Relaxed structures: Pm-3m PrMg(100) on C2/m Ni3Sn4(001)

5 cells of PrMg(100) on 3 of Ni3Sn4(001), with [02-1] along [1-30]; the film is strained by −1.8% and −1.9% in the plane and +3.1% along its normal. The learned potential PET-MAD placed the film on the substrate, for up to three pairs of terminations. DFT then relaxed up to 6 Å on each side of the interface, with the rest of the substrate held and the rest of the film rigid, and the same atoms of each slab alone.

The interface (15 Mg, 27 Ni, 15 Pr and 36 Sn atoms), relaxed in r2SCAN+rVV10:
93
Lattice="-6.0609 -6.0676 0 6.0609 -6.0676 0 0 0 40.32" pbc="T T F"
Sn -2.021 -9.985 7.216
Sn 2.02 -9.985 7.216
Sn 0 -3.917 7.216
Ni 0 -11.572 7.303
Ni -2.02 -5.504 7.303
Ni 2.02 -5.504 7.303
Sn -4.042 -7.096 7.676
Sn -0.002 -7.096 7.676
Sn 4.039 -7.096 7.676
Ni -0.001 -9.399 8.725
Ni -2.022 -3.331 8.725
Ni 2.019 -3.331 8.725
Sn 0 -11.771 9.751
Sn -2.02 -5.703 9.751
Sn 2.021 -5.703 9.751
Sn -2.021 -8.942 10.274
Sn 2.019 -8.942 10.274
Sn -0.001 -2.874 10.274
Ni -4.04 -7.268 10.441
Ni 0 -7.268 10.441
Ni 4.041 -7.268 10.441
Ni -2.02 -6.859 12.074
Ni 2.02 -6.859 12.074
Ni 0 -0.791 12.074
Sn -4.041 -5.152 12.189
Sn 0 -5.152 12.189
Sn 4.041 -5.152 12.189
Sn 0 -8.427 12.821
Sn -2.02 -2.36 12.821
Sn 2.02 -2.36 12.821
Ni 0 -10.773 13.762
Ni -2.02 -4.705 13.762
Ni 2.02 -4.705 13.762
Sn -2.02 -7.05 14.704
Sn 2.02 -7.05 14.704
Sn 0 -0.982 14.704
Sn -4.041 -4.257 15.335
Sn 0 -4.258 15.335
Sn 4.041 -4.257 15.335
Ni 0 -8.619 15.451
Ni -2.02 -2.551 15.451
Ni 2.02 -2.551 15.451
Ni -2.015 -8.15 17.142
Ni 2.016 -8.174 17.095
Ni -0.017 -2.126 17.058
Sn -4.054 -6.505 17.257
Sn 0.018 -6.484 17.287
Sn 4.013 -6.497 17.274
Sn -0.036 -9.777 17.737
Sn -2.046 -3.72 17.818
Sn 2.077 -3.732 17.756
Ni -2.027 -6.056 18.803
Ni 6.006 -6.046 18.805
Ni 2.032 -6.056 18.879
Sn 0.064 -2.382 19.606
Sn 1.999 -8.455 19.721
Sn -1.964 -8.348 19.891
Ni -0.013 -9.997 20.222
Sn -4.089 -5.737 20.311
Ni 2.053 -3.947 20.268
Sn -0.023 -5.436 20.372
Ni -2.114 -3.895 20.418
Sn 4.071 -5.614 20.527
Pr 1.769 -6.936 22.481
Pr -0.812 -2.203 22.541
Pr -2.015 -5.863 22.69
Pr 2.83 -3.276 22.733
Pr 0.446 -10.481 22.767
Mg -4.545 -6.926 24.74
Mg 4.107 -5.802 24.729
Mg 0.394 -4.571 24.738
Mg -3.19 -3.293 24.745
Mg -0.691 -8.117 24.77
Pr 2.874 -3.291 26.582
Pr 0.418 -10.587 26.698
Pr 1.659 -6.93 26.666
Pr -2.039 -5.748 26.705
Pr -0.78 -2.133 26.688
Mg -0.79 -8.165 28.63
Mg -4.426 -6.951 28.63
Mg 4.059 -5.737 28.63
Mg 0.423 -4.524 28.63
Mg -3.214 -3.31 28.63
Pr 0.422 -10.593 30.72
Pr 1.634 -6.953 30.72
Pr -2.003 -5.739 30.72
Pr 2.846 -3.312 30.72
Pr -0.79 -2.099 30.72
Mg -0.789 -8.171 32.824
Mg -4.426 -6.957 32.824
Mg 4.059 -5.744 32.824
Mg 0.423 -4.53 32.824
Mg -3.214 -3.316 32.824

The strained slab of Pm-3m PrMg(100) alone (15 Mg and 15 Pr atoms), relaxed in r2SCAN+rVV10:
30
Lattice="-6.0609 -6.0676 0 6.0609 -6.0676 0 0 0 24" pbc="T T F"
Pr 0.302 -10.509 7.137
Pr 1.514 -6.868 7.137
Pr -2.122 -5.655 7.137
Pr 2.726 -3.228 7.137
Pr -0.91 -2.014 7.137
Mg 2.726 -9.295 9.009
Mg -0.91 -8.082 9.009
Mg -4.547 -6.869 9.009
Mg 3.939 -5.655 9.009
Mg 0.302 -4.441 9.009
Pr 0.302 -10.509 10.934
Pr 1.514 -6.868 10.934
Pr -2.122 -5.655 10.934
Pr 2.726 -3.228 10.934
Pr -0.91 -2.014 10.934
Mg 2.726 -9.295 12.939
Mg -0.91 -8.082 12.939
Mg -4.547 -6.868 12.939
Mg 3.939 -5.655 12.939
Mg 0.302 -4.441 12.939
Pr 0.301 -10.511 15.029
Pr 1.513 -6.87 15.029
Pr -2.123 -5.657 15.029
Pr 2.726 -3.229 15.029
Pr -0.911 -2.016 15.029
Mg 2.726 -9.301 17.133
Mg -0.91 -8.088 17.133
Mg -4.547 -6.874 17.133
Mg 3.939 -5.661 17.133
Mg 0.302 -4.447 17.133

The interface (15 Mg, 27 Ni, 15 Pr and 36 Sn atoms), relaxed in r2SCAN+rVV10:
93
Lattice="-6.0609 -6.0676 0 6.0609 -6.0676 0 0 0 38.4" pbc="T T F"
Sn -2.021 -9.985 6.864
Sn 2.02 -9.985 6.864
Sn 0 -3.917 6.864
Ni 0 -11.572 6.951
Ni -2.02 -5.504 6.951
Ni 2.02 -5.504 6.951
Sn -4.042 -7.096 7.324
Sn -0.002 -7.096 7.324
Sn 4.039 -7.096 7.324
Ni -0.001 -9.399 8.373
Ni -2.022 -3.331 8.373
Ni 2.019 -3.331 8.373
Sn 0 -11.771 9.398
Sn -2.02 -5.703 9.398
Sn 2.021 -5.703 9.398
Sn -2.021 -8.942 9.922
Sn 2.019 -8.942 9.922
Sn -0.001 -2.874 9.922
Ni -4.04 -7.268 10.089
Ni 0 -7.268 10.089
Ni 4.041 -7.268 10.089
Ni -2.02 -6.859 11.722
Ni 2.02 -6.859 11.722
Ni 0 -0.791 11.722
Sn -4.041 -5.152 11.837
Sn 0 -5.152 11.837
Sn 4.041 -5.152 11.837
Sn 0 -8.427 12.469
Sn -2.02 -2.36 12.469
Sn 2.02 -2.36 12.469
Ni 0 -10.773 13.41
Ni -2.02 -4.705 13.41
Ni 2.02 -4.705 13.41
Sn -2.02 -7.05 14.351
Sn 2.02 -7.05 14.351
Sn 0 -0.982 14.351
Sn -4.041 -4.257 14.983
Sn 0 -4.258 14.983
Sn 4.041 -4.257 14.983
Ni 0 -8.619 15.098
Ni -2.02 -2.551 15.098
Ni 2.02 -2.551 15.098
Ni 2.023 -8.208 16.734
Ni -0.009 -2.119 16.698
Ni -2.012 -8.193 16.779
Sn -4.086 -6.516 16.92
Sn 0.002 -6.529 16.866
Sn 4.059 -6.511 16.904
Sn -2.021 -3.798 17.346
Sn 2.059 -3.704 17.413
Sn -0.002 -9.754 17.552
Ni -2.038 -6.162 18.402
Ni 2.018 -6.086 18.366
Ni 6.016 -6.037 18.525
Sn -0.053 -2.356 19.299
Sn 2.19 -8.426 19.401
Sn -1.922 -8.396 19.668
Ni -1.999 -4.03 19.801
Sn 0.017 -5.574 19.894
Ni 1.991 -3.89 19.868
Sn -3.992 -5.507 20.016
Ni 0.026 -10.028 20.145
Sn 3.801 -5.554 20.123
Mg 1.902 -1.993 21.461
Mg 0.592 -7.908 21.644
Mg 5.872 -6.21 21.701
Mg -1.297 -2.949 21.871
Mg 1.28 -4.756 22.348
Pr -1.745 -6.116 22.529
Pr -1.8 -9.69 22.95
Pr -4.23 -4.287 23.22
Pr 3.232 -6.966 23.823
Pr 0.625 -2.009 24.287
Mg 0.362 -8.009 25.273
Mg -1.797 -3.695 25.405
Mg 1.814 -4.652 25.525
Mg -0.521 -11.481 25.561
Mg -2.868 -6.842 25.584
Pr -1.793 -9.35 27.589
Pr 3.056 -6.923 27.589
Pr -0.581 -5.71 27.589
Pr -4.217 -4.496 27.589
Pr 0.631 -2.069 27.589
Mg 0.634 -8.139 29.657
Mg -3.003 -6.926 29.657
Mg 5.483 -5.712 29.657
Mg 1.846 -4.499 29.657
Mg -1.79 -3.285 29.657
Pr -1.791 -9.356 31.597
Pr 3.058 -6.929 31.597
Pr -0.579 -5.715 31.597
Pr -4.216 -4.502 31.597
Pr 0.633 -2.075 31.597

The strained slab of Pm-3m PrMg(100) alone (15 Mg and 15 Pr atoms), relaxed in r2SCAN+rVV10:
30
Lattice="-6.0609 -6.0676 0 6.0609 -6.0676 0 0 0 24" pbc="T T F"
Mg 0.571 -8.149 7.009
Mg -3.075 -6.93 7.015
Mg 5.429 -5.727 7.011
Mg 1.776 -4.496 7.013
Mg -1.85 -3.298 7.014
Pr -1.851 -9.361 9.106
Pr 2.995 -6.931 9.107
Pr -0.641 -5.724 9.107
Pr -4.28 -4.502 9.11
Pr 0.567 -2.079 9.109
Mg 0.57 -8.146 11.142
Mg -3.067 -6.933 11.14
Mg 5.418 -5.718 11.142
Mg 1.782 -4.505 11.14
Mg -1.855 -3.292 11.141
Pr -1.855 -9.358 13.142
Pr 2.994 -6.931 13.142
Pr -0.643 -5.718 13.142
Pr -4.279 -4.504 13.142
Pr 0.569 -2.077 13.142
Mg 0.572 -8.147 15.21
Mg -3.064 -6.934 15.21
Mg 5.421 -5.72 15.21
Mg 1.784 -4.507 15.21
Mg -1.852 -3.293 15.21
Pr -1.853 -9.364 17.15
Pr 2.996 -6.937 17.15
Pr -0.641 -5.723 17.15
Pr -4.277 -4.51 17.15
Pr 0.571 -2.083 17.15
